Relaxed point defects in GeCdIn3N5 (C2221)

Each is one defect in a periodic cell, named by the atoms that it adds and removes. Nearby atoms may have rearranged, and its site needn't be the most stable one. Unless it was free, the lattice is the bulk crystal's, which may come from another functional.

Ge in place of one N atom (Cd8Ge9In24N39, charge +3), loosely relaxed in r2SCAN:
80
Lattice="10.1125 0 0 5.0563 0 9.7189 2.5281 -11.841 0" pbc="T T T"
N 1.297 -4.71 0.002
N 5.995 -0.002 0.021
N 6.399 -4.669 0.057
N 6.375 -9.721 0.179
N 11.47 -9.644 0.234
Ge 0.578 -0.797 0.648
Ge 7.593 -10.71 1.222
In 5.015 -8.42 1.22
In 10.077 -8.337 1.233
In 2.522 -6.013 1.208
In 7.57 -6.038 1.216
In 10.093 -3.602 1.204
In 5.117 -3.454 1.228
Cd 3.042 -1.2 1.26
Cd 7.501 -0.998 1.307
Ge 12.461 -10.573 1.503
N 8.688 -9.601 2.24
N 3.739 -4.659 2.349
N 11.103 -1.917 2.326
N 3.618 -9.561 2.389
N 8.803 -4.725 2.402
N 6.677 -11.748 2.517
N 6.264 -7.206 2.46
N 11.342 -7.154 2.503
N 11.446 -11.724 2.628
N 6.174 -2.194 2.645
In 12.593 -3.408 3.545
In 5.013 -5.918 3.607
In 7.584 -3.471 3.648
Cd 5.04 -10.732 3.68
In 7.542 -8.442 3.665
In 10.095 -5.894 3.702
Ge 5.08 -1.069 3.684
Ge 10.002 -0.981 3.69
Cd 9.967 -10.596 3.795
In 12.586 -8.371 3.779
N 3.857 -2.166 4.604
N 9.029 -2.238 4.635
N 8.867 -7.221 4.844
N 6.349 -4.757 4.824
N 13.581 -11.82 4.856
N 13.916 -7.124 4.893
N 11.405 -4.6 4.853
N 6.009 -0.025 4.926
N 6.444 -9.653 5.082
N 11.48 -9.631 5.137
In 4.981 -3.533 5.875
Cd 7.652 -1.089 5.995
Cd 12.617 -1.071 6.009
Ge 7.575 -10.747 6.08
Ge 12.637 -10.747 6.101
In 5.039 -8.397 6.112
In 7.582 -5.996 6.071
In 12.607 -5.919 6.106
In 10.146 -3.369 6.096
In 10.076 -8.394 6.174
N 13.798 -9.707 7.144
N 8.706 -9.737 7.204
N 8.872 -4.699 7.202
N 6.258 -2.416 7.184
N 6.309 -7.187 7.347
N 13.871 -4.607 7.275
N 9.161 -0.053 7.275
N 4.098 -0.036 7.269
N 11.362 -7.158 7.358
N 11.328 -2.151 7.48
Ge 5.14 -1.306 8.071
In 7.603 -3.521 8.448
Cd 10.125 -10.85 8.485
Cd 15.194 -10.804 8.545
In 7.565 -8.456 8.54
In 12.621 -8.489 8.499
In 10.122 -5.864 8.52
In 15.144 -5.898 8.465
In 12.655 -3.406 8.546
Ge 10.161 -1.086 8.48
N 9.066 -2.297 9.432
N 13.901 -7.187 9.643
N 14.242 -1.992 9.61
N 8.873 -7.18 9.671

Ge in place of one N atom (Cd8Ge9In24N39, charge +5), loosely relaxed in r2SCAN:
80
Lattice="10.1125 0 0 5.0563 0 9.7189 2.5281 -11.841 0" pbc="T T T"
N 6.34 -4.673 0.017
N 1.298 -4.638 0.004
N 6.414 -9.679 0.197
N 11.522 -9.657 0.159
Ge 12.359 -11.097 0.809
In 5.218 -8.239 1.14
In 2.539 -5.92 1.14
In 10.121 -3.389 1.147
Cd 7.444 -1.162 1.145
Ge 7.584 -10.759 1.192
In 10.097 -8.394 1.201
In 7.622 -5.935 1.176
In 5.045 -3.406 1.184
Cd 2.558 -1.124 1.189
N 8.705 -9.653 2.212
N 8.821 -4.611 2.333
N 11.295 -7.079 2.394
N 3.788 -4.691 2.361
N 4.124 -0.053 2.375
N 11.844 -11.699 2.517
N 6.339 -7.131 2.504
N 6.204 -2.198 2.603
N 11.281 -2.223 2.567
Ge 12.875 -10.363 3.464
Cd 9.927 -10.786 3.627
In 7.619 -8.418 3.638
In 5.12 -5.787 3.642
In 10.05 -5.768 3.626
In 7.591 -3.452 3.635
In 12.66 -3.499 3.628
Ge 10.15 -1.284 3.644
Ge 5.066 -1.135 3.629
Cd 5.4 -10.874 3.778
In 12.55 -7.823 3.822
N 3.898 -2.187 4.644
N 13.535 -11.724 4.713
N 8.986 -2.206 4.694
N 8.902 -7.155 4.781
N 11.63 -9.718 4.879
N 11.407 -4.682 4.906
N 6.388 -4.649 4.918
N 5.993 -0.044 4.86
N 14.02 -6.997 4.956
N 6.515 -9.597 5.091
In 10.111 -8.365 6.039
In 5.062 -3.402 6.038
Ge 7.625 -10.759 6.077
In 5.093 -8.36 6.101
In 7.603 -5.976 6.076
In 10.132 -3.416 6.106
Cd 7.588 -1.082 6.055
Cd 12.688 -1.129 6.078
Ge 12.646 -10.759 6.186
In 12.64 -5.853 6.218
N 8.794 -9.684 7.066
N 13.784 -9.635 7.088
N 8.85 -4.693 7.245
N 6.635 -11.822 7.269
N 11.367 -7.215 7.319
N 13.916 -4.59 7.31
N 9.138 -0.016 7.274
N 6.34 -7.173 7.359
N 6.212 -2.218 7.407
N 11.265 -2.128 7.435
Cd 15.139 -10.797 8.418
In 7.636 -8.474 8.445
Ge 5.072 -1.153 8.376
Cd 10.135 -10.746 8.487
In 12.656 -8.454 8.512
In 10.118 -5.883 8.49
In 15.194 -5.862 8.498
In 7.607 -3.443 8.463
In 12.632 -3.398 8.526
Ge 10.11 -1.085 8.495
N 8.992 -2.183 9.505
N 14.032 -2.08 9.554
N 6.066 -0.099 9.619
N 13.594 -11.799 9.675
N 8.865 -7.231 9.693
N 13.938 -7.179 9.654

Ge in place of one N atom (Cd8Ge9In24N39, charge -1), loosely relaxed in r2SCAN:
80
Lattice="10.1125 0 0 5.0563 0 9.7189 2.5281 -11.841 0" pbc="T T T"
N 1.293 -4.664 0.021
N 0.954 -0.005 0.023
N 6.462 -9.755 0.125
N 11.479 -9.685 0.155
In 4.918 -8.528 1.046
In 7.731 -5.863 1.066
Ge 7.605 -10.789 1.201
Ge 12.583 -10.79 1.206
In 10.115 -8.403 1.206
In 2.527 -5.981 1.206
In 5.044 -3.379 1.213
In 10.168 -3.346 1.201
Cd 2.551 -1.058 1.206
Cd 7.562 -1.1 1.213
N 8.813 -9.769 2.218
N 3.589 -9.719 2.232
N 3.656 -4.563 2.366
N 8.908 -4.606 2.371
N 4.11 -0.003 2.428
N 9.113 -0.041 2.414
N 11.353 -7.177 2.465
Ge 6.276 -7.171 2.565
N 6.18 -2.195 2.618
N 11.259 -2.122 2.606
Cd 5.069 -10.73 3.602
In 12.647 -8.445 3.636
In 10.116 -5.878 3.644
In 7.586 -3.461 3.627
Ge 5.056 -1.089 3.642
Ge 10.106 -1.068 3.632
Cd 10.155 -10.818 3.684
In 12.576 -3.385 3.679
In 7.782 -8.666 3.795
In 4.861 -5.628 3.829
N 3.907 -2.156 4.68
N 8.978 -2.176 4.651
N 13.603 -11.819 4.825
N 8.988 -7.209 4.893
N 13.808 -7.131 4.89
N 11.377 -4.655 4.929
N 6.025 -0.034 4.87
N 11.514 -9.663 5.048
N 6.347 -4.539 5.017
N 6.449 -9.769 5.111
In 5.046 -8.393 5.991
In 7.602 -5.98 6.014
Cd 12.624 -1.027 6.049
Ge 7.588 -10.837 6.119
Ge 12.654 -10.761 6.061
In 10.09 -3.367 6.073
In 5.049 -3.272 6.136
Cd 7.604 -1.098 6.063
In 10.176 -8.424 6.166
In 12.569 -5.953 6.16
N 8.728 -9.713 7.109
N 13.794 -9.669 7.078
N 6.295 -7.179 7.239
N 8.835 -4.677 7.229
N 13.884 -4.627 7.234
N 4.089 -0.055 7.321
N 9.162 -0.013 7.257
N 11.366 -7.188 7.444
N 11.246 -2.15 7.433
N 6.226 -2.136 7.521
In 7.512 -8.496 8.425
In 15.223 -5.849 8.422
Cd 10.108 -10.84 8.479
Cd 15.153 -10.782 8.484
In 12.682 -8.493 8.531
In 10.09 -5.867 8.543
In 7.606 -3.452 8.492
In 12.638 -3.387 8.47
Ge 5.063 -1.085 8.544
Ge 10.115 -1.081 8.482
N 8.98 -2.168 9.515
N 14.037 -2.184 9.545
N 8.755 -7.193 9.572
N 14.024 -7.179 9.582
N 11.397 -4.594 9.711
N 11.086 -0.033 9.7

Ge in place of one N atom (Cd8Ge9In24N39, charge +2, atomic moments summing to 0.7 μB), loosely relaxed in r2SCAN:
80
Lattice="10.1125 0 0 5.0563 0 9.7189 2.5281 -11.841 0" pbc="T T T"
N 1.292 -4.664 0.04
N 6.321 -4.704 0.049
N 6.011 -0.002 0
N 6.492 -9.609 0.222
N 11.461 -9.608 0.232
Ge 7.622 -10.743 1.225
In 5.044 -8.377 1.238
In 10.069 -8.321 1.25
In 2.513 -5.98 1.216
In 7.576 -5.981 1.224
In 5.092 -3.42 1.227
In 10.09 -3.412 1.177
Cd 7.603 -1.056 1.194
Cd 2.83 -1.263 1.394
Ge 12.528 -10.502 1.487
N 8.739 -9.651 2.255
N 3.643 -9.486 2.428
N 3.761 -4.67 2.368
N 8.822 -4.662 2.368
N 6.679 -11.777 2.49
N 11.61 -11.785 2.485
N 6.311 -7.19 2.482
N 11.335 -7.137 2.507
N 11.221 -2.108 2.524
N 6.205 -2.161 2.599
In 5.044 -5.897 3.617
In 12.604 -3.466 3.61
In 7.591 -3.437 3.626
Ge 10.096 -1.039 3.64
Cd 5.075 -10.721 3.658
Cd 10.061 -10.725 3.723
In 7.576 -8.473 3.653
In 10.074 -5.85 3.662
Ge 5.088 -1.084 3.663
In 12.585 -8.336 3.782
N 3.894 -2.189 4.61
N 9 -2.179 4.637
N 13.619 -11.817 4.816
N 8.864 -7.202 4.824
N 6.366 -4.719 4.83
N 13.94 -7.123 4.88
N 11.378 -4.646 4.897
N 6.028 -0.029 4.904
N 6.475 -9.654 5.087
N 11.484 -9.659 5.098
In 5.003 -3.506 5.927
Cd 12.587 -1.129 5.997
Ge 7.559 -10.807 6.081
Ge 12.681 -10.755 6.051
In 5.065 -8.388 6.093
In 10.074 -8.395 6.107
In 7.578 -5.981 6.06
In 12.602 -5.958 6.091
In 10.095 -3.372 6.067
Cd 7.598 -1.115 6.074
N 13.798 -9.677 7.115
N 8.69 -9.745 7.197
N 8.835 -4.683 7.217
N 13.865 -4.676 7.228
N 4.013 -0.064 7.227
N 9.209 -0.056 7.225
N 6.309 -7.167 7.346
N 11.336 -7.186 7.35
N 6.166 -2.36 7.293
N 11.255 -2.195 7.464
Ge 4.938 -1.337 8.235
Cd 10.42 -10.569 8.326
Cd 15.187 -10.787 8.523
In 7.557 -8.435 8.535
In 12.692 -8.414 8.49
In 10.082 -5.882 8.506
In 15.173 -5.843 8.484
In 7.575 -3.479 8.463
In 12.589 -3.507 8.483
Ge 10.147 -1.093 8.491
N 9.005 -2.226 9.486
N 13.987 -2.234 9.493
N 8.857 -7.186 9.684
N 13.929 -7.134 9.661
Ge 6.165 -0.002 9.713

Ge in place of one N atom (Cd8Ge9In24N39, charge +4, atomic moments summing to 0.7 μB), loosely relaxed in r2SCAN:
80
Lattice="10.1125 0 0 5.0563 0 9.7189 2.5281 -11.841 0" pbc="T T T"
N 8.519 -11.832 0.007
N 1.307 -4.726 0
N 6.376 -4.68 0.062
N 6.39 -9.703 0.184
N 11.474 -9.626 0.211
Ge 10.578 -0.849 0.773
Ge 7.595 -10.709 1.219
In 5.042 -8.394 1.217
In 10.066 -8.317 1.231
In 2.536 -6.022 1.211
In 7.562 -6.036 1.221
In 10.103 -3.664 1.22
In 5.098 -3.45 1.227
Cd 3 -1.169 1.251
Cd 7.459 -1.013 1.285
Ge 12.468 -10.462 1.503
N 8.713 -9.619 2.237
N 3.648 -9.54 2.395
N 3.744 -4.666 2.354
N 8.792 -4.737 2.418
N 11.095 -1.965 2.362
N 11.538 -11.769 2.53
N 6.674 -11.749 2.508
N 6.278 -7.204 2.478
N 11.347 -7.16 2.501
N 6.171 -2.197 2.64
In 5.027 -5.909 3.616
In 7.581 -3.468 3.648
In 12.614 -3.429 3.564
Cd 5.057 -10.733 3.688
In 7.558 -8.452 3.664
In 10.098 -5.901 3.708
Ge 5.075 -1.07 3.677
Ge 10.033 -1.01 3.717
Cd 9.995 -10.638 3.754
In 12.593 -8.348 3.793
N 3.863 -2.163 4.615
N 9.011 -2.225 4.646
N 8.87 -7.225 4.844
N 6.352 -4.739 4.843
N 13.592 -11.816 4.854
N 13.925 -7.115 4.896
N 11.4 -4.601 4.858
N 6.016 -0.029 4.912
N 6.454 -9.655 5.08
N 11.48 -9.66 5.097
In 4.993 -3.515 5.892
Cd 7.641 -1.082 6.013
Cd 12.607 -1.085 6.012
Ge 7.586 -10.749 6.071
Ge 12.64 -10.748 6.095
In 5.049 -8.397 6.102
In 7.588 -5.997 6.066
In 12.61 -5.915 6.106
In 10.137 -3.374 6.096
In 10.085 -8.406 6.15
N 13.79 -9.692 7.127
N 8.713 -9.742 7.195
N 8.864 -4.694 7.205
N 6.251 -2.37 7.244
N 6.311 -7.184 7.337
N 11.36 -7.164 7.342
N 13.878 -4.602 7.275
N 4.083 -0.017 7.272
N 9.161 -0.047 7.27
N 11.318 -2.156 7.486
Ge 5.05 -1.321 8.075
Cd 10.158 -10.798 8.472
Cd 15.174 -10.783 8.532
In 12.626 -8.477 8.491
In 7.581 -8.44 8.513
In 10.116 -5.875 8.507
In 15.15 -5.902 8.458
In 7.604 -3.525 8.46
In 12.622 -3.446 8.536
Ge 10.151 -1.082 8.478
N 9.043 -2.274 9.443
N 13.897 -7.176 9.64
N 14.243 -2.021 9.622
N 8.878 -7.186 9.668

Ge in place of one Cd atom (Cd7Ge9In24N40, charge +2), loosely relaxed in r2SCAN:
80
Lattice="10.1125 0 0 5.0563 0 9.7189 2.5281 -11.841 0" pbc="T T T"
N 1.275 -4.688 0.034
N 6.32 -4.645 0.044
N 6.413 -9.65 0.135
N 1.184 -0.108 0.13
N 11.557 -9.733 0.163
Ge 7.515 -10.758 1.151
Ge 12.705 -10.752 1.237
In 10.103 -8.467 1.194
In 5.06 -8.369 1.196
In 2.511 -6.013 1.194
In 7.594 -5.973 1.192
In 5.021 -3.397 1.213
In 10.135 -3.38 1.178
Ge 2.525 -1.058 1.196
Cd 7.58 -1.05 1.199
N 8.662 -9.741 2.227
N 3.694 -9.644 2.253
N 8.846 -4.635 2.342
N 3.865 -0.109 2.259
N 3.762 -4.701 2.36
N 11.475 -2.036 2.418
N 9.189 -0.005 2.394
N 6.318 -7.17 2.464
N 11.328 -7.215 2.453
N 6.147 -2.157 2.575
Cd 10.11 -10.795 3.618
In 7.583 -8.468 3.634
In 12.632 -8.46 3.643
In 5.068 -5.877 3.637
In 10.101 -5.876 3.612
In 12.662 -3.469 3.617
In 7.578 -3.427 3.595
Ge 4.98 -1.122 3.609
Ge 10.181 -1.034 3.591
Cd 5.049 -10.727 3.676
N 9.057 -2.182 4.552
N 3.87 -2.178 4.681
N 8.863 -7.174 4.794
N 13.919 -7.172 4.802
N 5.953 -0.015 4.774
N 6.352 -4.642 4.884
N 11.382 -4.639 4.862
N 11.112 -0.024 4.865
N 6.445 -9.678 5.037
N 11.497 -9.696 5.019
In 10.117 -8.399 6.045
In 12.636 -5.951 6.049
In 10.107 -3.358 6.049
Cd 7.589 -1.083 5.965
Ge 7.581 -10.78 6.051
Ge 12.638 -10.776 6.055
In 5.047 -8.402 6.066
In 7.587 -5.964 6.06
In 5.053 -3.379 6.058
Cd 12.631 -1.084 6.146
N 8.719 -9.682 7.067
N 13.779 -9.697 7.094
N 8.831 -4.633 7.236
N 13.871 -4.644 7.238
N 9.109 -0.026 7.244
N 6.298 -7.176 7.318
N 11.356 -7.164 7.305
N 4.153 -0.011 7.332
N 6.236 -2.175 7.429
N 11.158 -2.19 7.552
Cd 10.115 -10.729 8.431
Cd 15.165 -10.797 8.495
In 7.585 -8.471 8.471
In 12.638 -8.459 8.465
In 10.112 -5.868 8.483
In 15.152 -5.885 8.487
In 7.556 -3.47 8.491
In 12.64 -3.424 8.517
Ge 5.127 -1.118 8.499
Ge 10.039 -1.041 8.516
N 14.065 -2.146 9.532
N 8.862 -7.182 9.637
N 13.927 -7.209 9.661
N 8.742 -2.039 9.693
N 11.03 -0.013 9.715

Ge in place of one In atom (Cd8Ge9In23N40, charge +1), relaxed in r2SCAN:
80
Lattice="10.1125 0 0 5.0563 0 9.7189 2.5281 -11.841 0" pbc="T T T"
N 8.488 -11.77 -0.001
N 3.983 -7.329 0.075
N 1.311 -4.703 0.067
N 6.336 -4.667 0.053
N 11.528 -9.654 0.191
N 6.301 -9.553 0.288
Ge 7.529 -10.731 1.243
Ge 12.7 -10.732 1.182
Ge 5.058 -8.431 1.212
In 10.115 -8.405 1.217
In 2.571 -6.011 1.228
In 7.544 -6.015 1.198
In 5.065 -3.353 1.212
In 10.105 -3.399 1.214
Cd 2.523 -1.091 1.219
Cd 7.592 -0.997 1.211
N 3.816 -9.554 2.137
N 8.701 -9.658 2.238
N 6.594 -11.834 2.44
N 11.742 -11.771 2.428
N 6.132 -7.332 2.351
N 3.784 -4.664 2.367
N 8.796 -4.706 2.364
N 11.379 -7.194 2.479
N 11.238 -2.189 2.612
N 6.21 -2.141 2.601
Cd 10.115 -10.766 3.636
In 7.536 -8.494 3.626
In 12.69 -8.462 3.635
In 5.037 -5.895 3.619
In 10.114 -5.873 3.629
In 7.584 -3.436 3.628
In 12.64 -3.447 3.64
Ge 5.056 -1.071 3.643
Ge 10.125 -1.07 3.642
Cd 5.055 -10.759 3.66
N 3.923 -2.179 4.665
N 8.977 -2.169 4.666
N 8.827 -7.185 4.756
N 13.945 -7.183 4.832
N 8.546 -11.829 4.853
N 13.614 -11.827 4.858
N 6.339 -4.698 4.871
N 11.389 -4.672 4.906
N 11.527 -9.653 5.012
N 6.431 -9.658 5.067
In 10.105 -8.396 6.022
Ge 7.585 -10.758 6.075
Ge 12.643 -10.746 6.069
In 5.066 -8.393 6.127
In 7.587 -5.984 6.068
In 12.642 -5.975 6.076
In 5.058 -3.391 6.059
In 10.111 -3.376 6.084
Cd 7.579 -1.069 6.071
Cd 12.649 -1.07 6.076
N 8.736 -9.658 7.083
N 13.76 -9.658 7.132
N 13.888 -4.669 7.25
N 6.627 -11.835 7.297
N 11.666 -11.816 7.284
N 11.338 -7.186 7.314
N 8.835 -4.698 7.262
N 6.344 -7.177 7.388
N 6.192 -2.193 7.473
N 11.244 -2.157 7.485
Cd 10.112 -10.758 8.49
Cd 15.174 -10.765 8.512
In 7.634 -8.488 8.52
In 12.595 -8.466 8.509
In 10.133 -5.893 8.522
In 15.165 -5.875 8.522
In 7.588 -3.45 8.512
In 12.642 -3.43 8.51
Ge 5.063 -1.083 8.502
Ge 10.098 -1.057 8.503
N 8.974 -2.167 9.528
N 14.03 -2.159 9.55
N 8.576 -11.84 9.704
N 13.905 -7.202 9.669

In in place of one N atom (Cd8Ge8In25N39, charge +2), loosely relaxed in r2SCAN:
80
Lattice="10.1125 0 0 5.0563 0 9.7189 2.5281 -11.841 0" pbc="T T T"
N 3.795 -7.227 0.003
N 6.309 -4.683 0.041
N 1.292 -4.642 0.025
N 11.456 -9.746 0.124
N 6.405 -9.653 0.221
Ge 12.516 -11.045 0.972
In 10.11 -3.342 1.145
Cd 7.457 -1.138 1.113
Ge 7.583 -10.745 1.208
In 10.127 -8.432 1.204
In 2.51 -5.947 1.188
In 7.626 -5.942 1.182
In 5.006 -3.389 1.169
Cd 2.522 -1.078 1.179
In 5.155 -8.265 1.258
N 8.708 -9.657 2.237
N 8.839 -4.613 2.328
N 9.007 -0.144 2.343
N 3.759 -4.671 2.368
N 4.142 -0.074 2.381
N 6.375 -7.091 2.52
N 11.299 -7.108 2.451
N 6.191 -2.254 2.579
N 11.252 -2.179 2.572
In 13.676 -10.067 2.904
Cd 10.118 -10.761 3.598
In 7.629 -8.428 3.645
In 5.087 -5.795 3.643
In 10.052 -5.789 3.634
In 12.622 -3.451 3.615
In 7.609 -3.444 3.625
Ge 5.136 -1.15 3.617
Ge 10.058 -1.146 3.555
In 12.524 -7.939 3.938
Cd 5.606 -11.173 4.116
N 13.557 -11.678 4.624
N 3.897 -2.156 4.636
N 8.99 -2.177 4.672
N 8.566 -11.836 4.826
N 8.884 -7.142 4.816
N 11.389 -4.652 4.908
N 6.384 -4.647 4.901
N 11.493 -9.586 4.971
N 13.995 -6.924 5.011
N 6.572 -9.571 5.151
Ge 12.623 -10.685 6.019
In 5.041 -3.42 6.02
Cd 7.593 -1.071 6.046
Ge 7.679 -10.759 6.12
In 10.084 -8.367 6.096
In 5.079 -8.339 6.093
In 7.581 -5.972 6.086
In 10.081 -3.395 6.075
Cd 12.614 -1.189 6.121
In 12.599 -5.84 6.228
N 13.77 -9.632 7.045
N 11.689 -11.803 7.205
N 8.785 -9.678 7.153
N 4.082 -0.019 7.214
N 8.834 -4.686 7.25
N 13.899 -4.595 7.31
N 6.337 -7.171 7.38
N 11.345 -7.18 7.366
N 6.199 -2.239 7.358
N 11.214 -2.164 7.453
Cd 15.133 -10.792 8.406
Ge 5.034 -1.188 8.354
Cd 10.136 -10.791 8.53
In 7.587 -8.501 8.519
In 12.643 -8.471 8.504
In 10.077 -5.89 8.524
In 15.18 -5.859 8.508
In 7.576 -3.438 8.461
In 12.592 -3.435 8.53
Ge 10.078 -1.045 8.458
N 8.962 -2.156 9.479
N 14.002 -2.167 9.477
N 6.015 -0.173 9.545
N 13.56 -11.796 9.664
N 13.941 -7.194 9.662

In in place of one N atom (Cd8Ge8In25N39, charge +4), loosely relaxed in r2SCAN:
80
Lattice="10.1125 0 0 5.0563 0 9.7189 2.5281 -11.841 0" pbc="T T T"
N 3.807 -7.261 0.011
N 6.326 -4.674 0.026
N 1.303 -4.637 0.02
N 11.479 -9.693 0.126
N 6.401 -9.676 0.228
Ge 12.296 -11.177 0.741
Ge 7.587 -10.762 1.194
In 10.089 -8.411 1.205
In 7.579 -5.973 1.179
In 2.537 -5.939 1.16
In 5.034 -3.391 1.175
In 10.12 -3.374 1.152
Cd 2.553 -1.114 1.185
Cd 7.452 -1.131 1.166
In 5.068 -8.399 1.294
N 8.71 -9.669 2.23
N 8.798 -4.615 2.306
N 11.769 -11.777 2.432
N 11.272 -7.073 2.407
N 3.784 -4.683 2.359
N 4.148 -0.081 2.373
N 6.309 -7.164 2.496
N 6.214 -2.215 2.594
N 11.279 -2.209 2.57
In 13.128 -10.147 3.139
Cd 10.022 -10.755 3.64
In 7.616 -8.422 3.635
In 5.115 -5.799 3.63
In 10.01 -5.751 3.616
In 12.655 -3.487 3.624
In 7.601 -3.448 3.634
Ge 10.152 -1.215 3.629
Ge 5.101 -1.143 3.631
Cd 5.487 -10.963 3.87
In 12.416 -7.715 3.986
N 3.917 -2.19 4.642
N 13.596 -11.749 4.722
N 9.003 -2.196 4.674
N 8.895 -7.152 4.79
N 6.024 -0.022 4.845
N 11.607 -9.62 4.882
N 6.394 -4.66 4.907
N 11.408 -4.695 4.901
N 14.013 -6.947 4.994
N 6.537 -9.582 5.121
In 5.063 -3.419 6.026
Cd 7.609 -1.077 6.046
Ge 7.647 -10.762 6.086
Ge 12.654 -10.723 6.081
In 10.097 -8.371 6.063
In 5.086 -8.344 6.107
In 7.6 -5.977 6.086
In 10.122 -3.414 6.097
Cd 12.654 -1.137 6.06
In 12.633 -5.818 6.281
N 8.791 -9.685 7.098
N 13.766 -9.616 7.064
N 11.689 -11.819 7.229
N 4.107 -0.005 7.242
N 11.356 -7.202 7.339
N 8.859 -4.704 7.255
N 13.926 -4.568 7.342
N 6.339 -7.168 7.375
N 6.229 -2.239 7.377
N 11.257 -2.144 7.439
Ge 5.077 -1.183 8.34
Cd 15.114 -10.801 8.364
Cd 10.159 -10.752 8.49
In 7.626 -8.48 8.47
In 12.626 -8.471 8.528
In 10.098 -5.914 8.536
In 15.192 -5.863 8.523
In 7.611 -3.452 8.465
Ge 10.106 -1.064 8.465
In 12.617 -3.389 8.551
N 8.985 -2.162 9.485
N 14.033 -2.082 9.537
N 6.064 -0.122 9.573
N 13.594 -11.799 9.664
N 13.929 -7.19 9.657

In in place of one N atom (Cd8Ge8In25N39, charge -2), relaxed in r2SCAN:
80
Lattice="10.1125 0 0 5.0563 0 9.7189 2.5281 -11.841 0" pbc="T T T"
N 1.289 -4.669 0.009
N 0.951 -0.005 0.034
N 6.471 -9.786 0.108
N 11.469 -9.694 0.139
In 4.873 -8.543 0.978
In 7.758 -5.85 1.048
Ge 7.613 -10.806 1.199
Ge 12.561 -10.797 1.202
In 10.115 -8.409 1.206
In 2.528 -5.985 1.201
In 5.038 -3.381 1.212
In 10.181 -3.352 1.204
Cd 2.557 -1.063 1.203
Cd 7.553 -1.11 1.214
N 8.857 -9.823 2.205
N 3.565 -9.727 2.215
N 3.594 -4.505 2.343
N 8.923 -4.605 2.38
N 9.1 -0.053 2.409
N 4.114 -0.013 2.428
N 11.352 -7.179 2.456
N 6.175 -2.202 2.62
N 11.254 -2.102 2.598
In 6.23 -7.194 2.663
Cd 5.083 -10.692 3.576
In 12.661 -8.427 3.625
In 7.583 -3.47 3.627
Ge 5.055 -1.098 3.644
Ge 10.105 -1.061 3.627
Cd 10.175 -10.839 3.706
In 10.121 -5.894 3.651
In 12.54 -3.358 3.691
In 7.878 -8.723 3.841
In 4.808 -5.497 3.864
N 8.983 -2.176 4.642
N 3.903 -2.158 4.686
N 13.613 -11.805 4.806
N 9.049 -7.22 4.942
N 13.789 -7.096 4.89
N 11.371 -4.651 4.935
N 6.029 -0.054 4.878
N 11.527 -9.661 5.043
N 6.462 -9.802 5.13
N 6.358 -4.479 5.071
In 5.051 -8.38 5.94
In 7.597 -5.991 5.986
Cd 12.616 -1.015 6.041
Ge 7.59 -10.867 6.136
Ge 12.667 -10.758 6.05
In 10.078 -3.373 6.074
Cd 7.612 -1.118 6.063
In 10.212 -8.44 6.206
In 12.551 -5.952 6.18
In 5.045 -3.236 6.175
N 8.735 -9.735 7.114
N 13.805 -9.659 7.059
N 6.282 -7.182 7.207
N 8.834 -4.689 7.224
N 13.876 -4.618 7.238
N 9.172 -0.017 7.24
N 4.085 -0.078 7.336
N 11.246 -2.149 7.42
N 11.381 -7.194 7.481
N 6.24 -2.116 7.55
In 7.477 -8.508 8.387
In 15.233 -5.851 8.398
Cd 10.112 -10.867 8.474
Cd 15.143 -10.781 8.47
In 12.699 -8.502 8.544
In 10.082 -5.877 8.55
In 7.61 -3.464 8.487
In 12.63 -3.381 8.471
Ge 10.117 -1.084 8.471
Ge 5.06 -1.089 8.568
N 8.701 -7.194 9.518
N 8.981 -2.168 9.504
N 14.044 -7.179 9.572
N 14.036 -2.196 9.556
N 11.393 -4.594 9.71
N 11.091 -0.046 9.69

In in place of one N atom (Cd8Ge8In25N39, charge -4), loosely relaxed in r2SCAN:
80
Lattice="10.1125 0 0 5.0563 0 9.7189 2.5281 -11.841 0" pbc="T T T"
N 6.319 -4.637 0.045
N 11.339 -9.757 0.06
N 6.623 -9.628 0.089
N 1.301 -4.655 0.062
In 5.338 -8.074 0.972
Ge 12.463 -10.932 1.073
In 7.702 -5.871 1.146
Ge 7.639 -10.745 1.208
In 10.135 -8.394 1.203
In 2.525 -6.025 1.221
In 5.004 -3.393 1.215
In 10.151 -3.326 1.189
Cd 7.491 -1.202 1.171
Cd 2.497 -0.941 1.286
N 8.753 -9.654 2.25
In 3.892 -9.61 2.338
N 3.753 -4.691 2.374
N 8.866 -4.572 2.357
N 9.008 -0.168 2.376
N 4.226 -0.054 2.414
N 11.247 -7.083 2.493
N 6.499 -6.998 2.468
N 6.179 -2.275 2.634
N 11.253 -2.159 2.623
Cd 10.141 -10.768 3.626
In 7.582 -8.459 3.626
In 5.052 -5.906 3.612
In 12.633 -3.452 3.617
Ge 10.061 -1.103 3.622
In 10.05 -5.806 3.677
In 7.575 -3.489 3.658
Ge 5.123 -1.117 3.651
Cd 5.302 -10.973 3.946
In 12.46 -8.293 3.875
N 3.919 -2.182 4.645
N 8.925 -2.186 4.659
N 8.865 -7.177 4.84
N 13.917 -7.034 4.932
N 6.329 -4.709 4.894
N 11.38 -4.611 4.92
N 10.977 -0.115 4.927
N 6.059 -0.021 4.876
N 11.369 -9.704 5.165
N 6.597 -9.641 5.155
In 5.062 -8.403 5.998
In 5.05 -3.422 6.019
In 10.092 -3.312 6.048
Ge 7.662 -10.791 6.141
Ge 12.575 -10.802 6.079
In 7.559 -5.997 6.089
In 12.615 -5.881 6.126
Cd 7.595 -1.081 6.1
Cd 12.611 -1.148 6.071
In 10.045 -8.387 6.172
N 13.774 -9.691 6.994
N 8.75 -9.716 7.222
N 8.791 -4.594 7.165
N 4.082 -0.07 7.232
N 6.294 -7.214 7.338
N 11.367 -7.15 7.345
N 13.894 -4.621 7.267
N 9.105 -0.009 7.346
N 6.185 -2.251 7.405
N 11.212 -2.176 7.501
Cd 15.093 -10.835 8.382
In 12.75 -8.435 8.41
In 10.115 -5.752 8.4
Ge 5.029 -1.183 8.413
In 15.217 -5.845 8.475
In 7.574 -3.442 8.507
In 12.61 -3.445 8.495
Ge 10.07 -1.091 8.532
In 7.565 -8.491 8.564
Cd 10.116 -10.759 8.656
N 8.849 -7.024 9.505
N 14.008 -2.215 9.494
N 13.975 -7.148 9.629
N 8.919 -2.158 9.568
N 5.95 -0.149 9.618
N 11.079 -0.034 9.705
